Relaxed structures: F-43m BN(110) on F-43m TiCoSb(110)

8 cells of BN(110) on 3 of TiCoSb(110), with [001] along [1-1-2]; the film is strained by −1.0% and −1.0% in the plane and +0.3% along its normal. The learned potential PET-MAD placed the film on the substrate, for up to three pairs of terminations. DFT then relaxed up to 6 Å on each side of the interface, with the rest of the substrate held and the rest of the film rigid, and the same atoms of each slab alone.

The interface (B88Co33N88Sb33Ti33), relaxed in r2SCAN+rVV10:
275
Lattice="4.1292 5.8395 0 -8.2583 5.8395 0 0 0 50.4" pbc="T T F"
Sb -0.004 2.806 7.385
Sb -4.133 8.646 7.385
Sb -0.004 8.646 7.385
Co -2.069 4.296 7.732
Co 2.061 4.296 7.732
Ti -4.13 5.751 7.698
Ti -0.001 5.751 7.698
Co -2.069 10.136 7.732
Ti -4.13 11.59 7.698
Ti -2.063 2.92 9.543
Ti -6.192 8.759 9.543
Ti -2.063 8.759 9.543
Co -0.003 1.406 9.613
Co -4.132 7.245 9.613
Co -0.003 7.245 9.613
Sb -6.196 5.836 9.659
Sb -2.067 5.836 9.659
Sb 2.063 5.836 9.659
Sb -0.002 2.91 11.65
Co -2.066 4.369 11.702
Co 2.063 4.369 11.702
Ti -4.128 5.83 11.69
Ti 0.001 5.83 11.69
Sb -4.131 8.75 11.65
Sb -0.002 8.75 11.65
Co -2.066 10.209 11.702
Ti -4.128 11.67 11.69
Co 0 1.46 13.726
Ti -2.065 2.92 13.726
Ti 2.065 2.92 13.726
Sb -6.194 5.84 13.726
Sb -2.065 5.84 13.726
Sb 2.065 5.84 13.726
Co -4.129 7.299 13.726
Co 0 7.299 13.726
Ti -2.065 8.759 13.726
Ti 0 0 15.791
Sb -4.129 2.92 15.791
Sb 0 2.92 15.791
Co -6.194 4.38 15.791
Co -2.065 4.38 15.791
Co 2.065 4.38 15.791
Ti -4.129 5.84 15.791
Ti 0 5.84 15.791
Sb -4.129 8.759 15.791
Co 0 1.46 17.855
Ti -2.065 2.92 17.855
Ti 2.065 2.92 17.855
Sb -6.194 5.84 17.855
Sb -2.065 5.84 17.855
Sb 2.065 5.84 17.855
Co -4.129 7.299 17.855
Co 0 7.299 17.855
Ti -2.065 8.759 17.855
Ti 0 0 19.92
Sb -4.129 2.92 19.92
Sb 0 2.92 19.92
Co -6.194 4.38 19.92
Co -2.065 4.38 19.92
Co 2.065 4.38 19.92
Ti -4.129 5.84 19.92
Ti 0 5.84 19.92
Sb -4.129 8.759 19.92
Co 0 1.46 21.984
Ti -2.065 2.92 21.984
Ti 2.065 2.92 21.984
Sb -6.194 5.84 21.984
Sb -2.065 5.84 21.984
Sb 2.065 5.84 21.984
Co -4.129 7.299 21.984
Co 0 7.299 21.984
Ti -2.065 8.759 21.984
Sb -4.123 2.917 24.012
Sb -0.022 2.91 24.046
Co -2.076 4.367 24.002
Ti 0.013 5.826 24.036
Ti -4.147 5.853 24.048
Sb -4.11 8.778 24.046
Co -6.167 4.401 24.079
Co 2.059 4.367 24.082
Ti -8.246 5.842 24.088
Sb -2.073 5.824 26.023
Co 0.003 1.419 26.092
Ti -2.151 2.897 26.096
Ti 2.023 2.874 26.09
Co -0.005 7.273 26.061
Co -4.086 7.362 26.12
Ti -1.952 8.765 26.095
Sb 2.05 5.815 26.182
Sb -6.132 5.852 26.212
Sb -4.041 9.007 27.872
Sb -0.066 3 28.056
Co -2.218 4.409 28.056
Ti -0.118 5.755 28.217
Sb -0.093 8.657 28.227
Ti -0.096 0.145 28.315
Co 2.164 4.414 28.401
Co -6.245 4.655 28.37
Ti -3.422 6.117 28.539
B -0.72 2.255 30.249
B -2.701 3.766 30.191
B -4.86 5.151 30.248
N -2.211 6.802 30.21
N -0.085 0.868 30.265
N -2.174 2.351 30.26
N -4.243 3.801 30.322
N 1.949 3.857 30.279
B 1.393 5.238 30.303
N -6.341 5.259 30.271
N -0.097 5.373 30.251
B -0.686 6.735 30.311
N -4.251 8.211 30.266
B -4.873 9.567 30.39
B -6.922 6.568 30.493
B -2.808 8.097 30.466
B -0.654 4.55 31.45
N -0.133 3.084 31.467
B 1.375 3.071 31.468
N -2.179 4.569 31.475
N -4.263 5.995 31.477
B -2.717 5.992 31.488
N 1.954 6.02 31.495
B 3.468 5.985 31.516
B -4.787 7.426 31.497
N -6.323 7.461 31.496
N -0.128 7.486 31.511
B 1.434 7.481 31.465
N -2.191 8.925 31.527
B -0.625 8.923 31.526
B -2.732 10.345 31.517
N -4.264 10.379 31.517
N -0.13 0.886 32.793
N -2.194 2.357 32.793
B -0.657 2.356 32.78
N -4.257 3.816 32.807
B -2.702 3.816 32.773
N 1.923 3.803 32.781
N -6.331 5.266 32.791
B -4.777 5.26 32.787
N -0.132 5.271 32.776
B 1.412 5.275 32.781
B -6.852 6.719 32.821
N -2.201 6.73 32.789
B -0.643 6.731 32.783
N -4.272 8.179 32.793
B -2.721 8.176 32.818
B -4.797 9.637 32.804
N -0.133 3.08 34.066
B 1.416 3.081 34.065
N -2.198 4.54 34.066
B -0.649 4.541 34.065
N -4.263 6 34.066
B -2.713 6.001 34.065
N 1.931 6 34.066
B 3.481 6.001 34.065
N -6.327 7.46 34.066
B -4.778 7.461 34.065
N -0.134 7.46 34.066
B 1.416 7.461 34.065
N -2.198 8.92 34.066
B -0.649 8.921 34.065
N -4.263 10.38 34.066
B -2.713 10.381 34.065
N -0.133 0.89 35.346
N -2.198 2.35 35.346
B -0.649 2.351 35.346
N -4.263 3.81 35.346
B -2.713 3.811 35.346
N 1.931 3.81 35.346
N -6.327 5.27 35.346
B -4.778 5.271 35.346
N -0.134 5.27 35.346
B 1.416 5.271 35.346
B -6.842 6.731 35.346
N -2.198 6.73 35.346
B -0.649 6.731 35.346
N -4.263 8.19 35.346
B -2.713 8.191 35.346
B -4.778 9.651 35.346
N -0.133 3.08 36.627
B 1.416 3.081 36.626
N -2.198 4.54 36.627
B -0.649 4.541 36.626
N -4.263 6 36.627
B -2.713 6.001 36.626
N 1.931 6 36.627
B 3.481 6.001 36.626
N -6.327 7.46 36.627
B -4.778 7.461 36.626
N -0.134 7.46 36.627
B 1.416 7.461 36.626
N -2.198 8.92 36.627
B -0.649 8.921 36.626
N -4.263 10.38 36.627
B -2.713 10.381 36.626
N -0.133 0.89 37.907
N -2.198 2.35 37.907
B -0.649 2.351 37.907
N -4.263 3.81 37.907
B -2.713 3.811 37.907
N 1.931 3.81 37.907
N -6.327 5.27 37.907
B -4.778 5.271 37.907
N -0.134 5.27 37.907
B 1.416 5.271 37.907
B -6.842 6.731 37.907
N -2.198 6.73 37.907
B -0.649 6.731 37.907
N -4.263 8.19 37.907
B -2.713 8.191 37.907
B -4.778 9.651 37.907
N -0.133 3.08 39.188
B 1.416 3.081 39.188
N -2.198 4.54 39.188
B -0.649 4.541 39.188
N -4.263 6 39.188
B -2.713 6.001 39.188
N 1.931 6 39.188
B 3.481 6.001 39.188
N -6.327 7.46 39.188
B -4.778 7.461 39.188
N -0.134 7.46 39.188
B 1.416 7.461 39.188
N -2.198 8.92 39.188
B -0.649 8.921 39.188
N -4.263 10.38 39.188
B -2.713 10.381 39.188
B -0.649 2.349 40.442
B -2.714 3.809 40.442
B -4.779 5.269 40.442
B 1.415 5.269 40.442
B -6.843 6.729 40.442
B -0.65 6.729 40.442
B -2.714 8.189 40.442
B -4.779 9.649 40.442
N -0.134 0.889 40.46
N -2.198 2.349 40.46
N -4.263 3.809 40.46
N 1.931 3.809 40.46
N -6.327 5.269 40.46
N -0.134 5.269 40.46
N -2.198 6.729 40.46
N -4.263 8.188 40.46
N -0.122 3.095 41.764
B 1.414 3.078 41.784
B -0.65 4.538 41.784
N -2.187 4.555 41.764
N -4.251 6.015 41.764
B -2.715 5.998 41.784
N 1.942 6.015 41.764
B 3.479 5.998 41.784
N -6.316 7.475 41.764
B -4.78 7.458 41.784
N -0.122 7.475 41.764
B 1.414 7.458 41.784
N -2.187 8.935 41.764
B -0.65 8.918 41.784
N -4.251 10.395 41.764
B -2.715 10.377 41.784
B -0.757 2.197 42.799
B -2.822 3.657 42.799
B -4.886 5.117 42.799
B 1.308 5.117 42.799
B -6.951 6.577 42.799
B -0.757 6.577 42.799
B -2.822 8.037 42.799
B -4.886 9.497 42.799
N -0.105 0.93 43.024
N -2.169 2.389 43.024
N -4.234 3.849 43.024
N 1.96 3.849 43.024
N -6.299 5.309 43.024
N -0.105 5.309 43.024
N -2.169 6.769 43.024
N -4.234 8.229 43.024
